Relaxed crystal structures

BeB7P8 (F-43m), relaxed in r2SCAN:
{"group": "F-43m", "cell": {"a": 9.164}, "sites": [["Be", "4a", 0, 0, 0], ["B", "4b", 0.5, 0.5, 0.5], ["B", "24g", 0.0011, 0.25, 0.25], ["P", "16e", 0.1282, 0.1282, 0.1282], ["P", "16e", 0.6249, 0.6249, 0.6249]]}

Sc4P3S (Pm-3m), relaxed in r2SCAN:
{"group": "Pm-3m", "cell": {"a": 5.288}, "sites": [["S", "1a", 0, 0, 0], ["P", "3c", 0, 0.5, 0.5], ["Sc", "1b", 0.5, 0.5, 0.5], ["Sc", "3d", 0.5, 0, 0]]}

Ca2P (R-3m), relaxed in r2SCAN:
{"group": "R-3m", "cell": {"a": 4.242, "c": 19.635}, "sites": [["Ca", "6c", 0, 0, 0.2605], ["P", "3a", 0, 0, 0]]}

TiP (P63/mmc), relaxed in PBEsol:
{"group": "P6_3/mmc", "cell": {"a": 3.455, "c": 11.6}, "sites": [["Ti", "4f", "1/3", "2/3", 0.1163], ["P", "2a", 0, 0, 0], ["P", "2d", "1/3", "2/3", 0.75]]}

Al17P6 (P-4m2), relaxed in r2SCAN:
{"group": "P-4m2", "cell": {"a": 3.9, "c": 28.628}, "sites": [["Al", "1a", 0, 0, 0], ["P", "2g", 0, 0.5, 0.0475], ["Al", "2f", 0.5, 0.5, 0.095], ["P", "2g", 0, 0.5, 0.8575], ["Al", "2e", 0, 0, 0.1899], ["P", "2g", 0, 0.5, 0.2377], ["Al", "2f", 0.5, 0.5, 0.2872], ["Al", "2g", 0, 0.5, 0.3596], ["Al", "2g", 0, 0.5, 0.6455], ["Al", "2e", 0, 0, 0.4277], ["Al", "2f", 0.5, 0.5, 0.4289], ["Al", "2g", 0, 0.5, 0.5003]]}

Ca3C6P2 (P-3m1), relaxed in r2SCAN:
{"group": "P-3m1", "cell": {"a": 4.285, "c": 11.256}, "sites": [["C", "6g", 0.3333, 0, 0], ["Ca", "1b", 0, 0, 0.5], ["P", "2d", "1/3", "2/3", 0.347], ["Ca", "2d", "1/3", "2/3", 0.7627]]}

Ca2MgC3P2 (P-3m1), relaxed in r2SCAN:
{"group": "P-3m1", "cell": {"a": 4.279, "c": 18.102}, "sites": [["C", "6g", 0.3333, 0, 0], ["Ca", "2d", "1/3", "2/3", 0.853], ["P", "2d", "1/3", "2/3", 0.2156], ["Ca", "2c", 0, 0, 0.307], ["P", "2d", "1/3", "2/3", 0.5933], ["Mg", "2d", "1/3", "2/3", 0.4472]]}

Ca3YMg2C6P4 (P3m1), relaxed in r2SCAN:
{"group": "P3m1", "cell": {"a": 4.269, "c": 17.923}, "sites": [["C", "6e", 0.3333, 0, 0], ["Ca", "1c", "2/3", "1/3", 0.1461], ["P", "1b", "1/3", "2/3", 0.2182], ["Ca", "1a", 0, 0, 0.3043], ["P", "1c", "2/3", "1/3", 0.4148], ["Mg", "1b", "1/3", "2/3", 0.4472], ["Mg", "1c", "2/3", "1/3", 0.5558], ["P", "1b", "1/3", "2/3", 0.6063], ["Y", "1a", 0, 0, 0.7006], ["P", "1c", "2/3", "1/3", 0.7841], ["Ca", "1b", "1/3", "2/3", 0.866]]}

Li3CaMg2C3P3 (P-3m1), relaxed in PBEsol:
{"group": "P-3m1", "cell": {"a": 4.269, "c": 24.741}, "sites": [["C", "6g", 0.3333, 0, 0], ["Ca", "2d", "1/3", "2/3", 0.8964], ["P", "2d", "1/3", "2/3", 0.1533], ["Li", "2c", 0, 0, 0.1876], ["Mg", "2d", "1/3", "2/3", 0.2574], ["P", "2c", 0, 0, 0.292], ["Li", "2d", "1/3", "2/3", 0.6731], ["Mg", "2c", 0, 0, 0.3973], ["P", "2d", "1/3", "2/3", 0.57], ["Li", "2d", "1/3", "2/3", 0.468]]}

Li2Ca3Mg4C6P5 (R3m), relaxed in r2SCAN:
{"group": "R3m", "cell": {"a": 4.282, "c": 64.828}, "sites": [["C", "18c", 0.3333, 0.0001, 0], ["Ca", "3a", 0, 0, 0.7068], ["P", "3a", 0, 0, 0.3926], ["Li", "3a", 0, 0, 0.0725], ["Mg", "3a", 0, 0, 0.4321], ["P", "3a", 0, 0, 0.1131], ["Ca", "3a", 0, 0, 0.8035], ["P", "3a", 0, 0, 0.5006], ["Mg", "3a", 0, 0, 0.176], ["Mg", "3a", 0, 0, 0.5397], ["P", "3a", 0, 0, 0.2197], ["Li", "3a", 0, 0, 0.8995], ["Mg", "3a", 0, 0, 0.2593], ["P", "3a", 0, 0, 0.9401], ["Ca", "3a", 0, 0, 0.6303]]}

Li5Ca2Mg5C6P6 (P3m1), relaxed in r2SCAN:
{"group": "P3m1", "cell": {"a": 4.278, "c": 25.154}, "sites": [["C", "6e", 0.3333, 0, 0], ["Ca", "1c", "2/3", "1/3", 0.1005], ["P", "1b", "1/3", "2/3", 0.1525], ["Li", "1a", 0, 0, 0.1833], ["Mg", "1b", "1/3", "2/3", 0.2524], ["P", "1a", 0, 0, 0.2904], ["Li", "1c", "2/3", "1/3", 0.3199], ["Mg", "1a", 0, 0, 0.3904], ["P", "1c", "2/3", "1/3", 0.428], ["Li", "1b", "1/3", "2/3", 0.4585], ["Mg", "1c", "2/3", "1/3", 0.5274], ["P", "1b", "1/3", "2/3", 0.5685], ["Mg", "1a", 0, 0, 0.611], ["Li", "1b", "1/3", "2/3", 0.6809], ["P", "1a", 0, 0, 0.7097], ["Mg", "1c", "2/3", "1/3", 0.7488], ["Li", "1a", 0, 0, 0.8186], ["P", "1c", "2/3", "1/3", 0.8479], ["Ca", "1b", "1/3", "2/3", 0.9012]]}
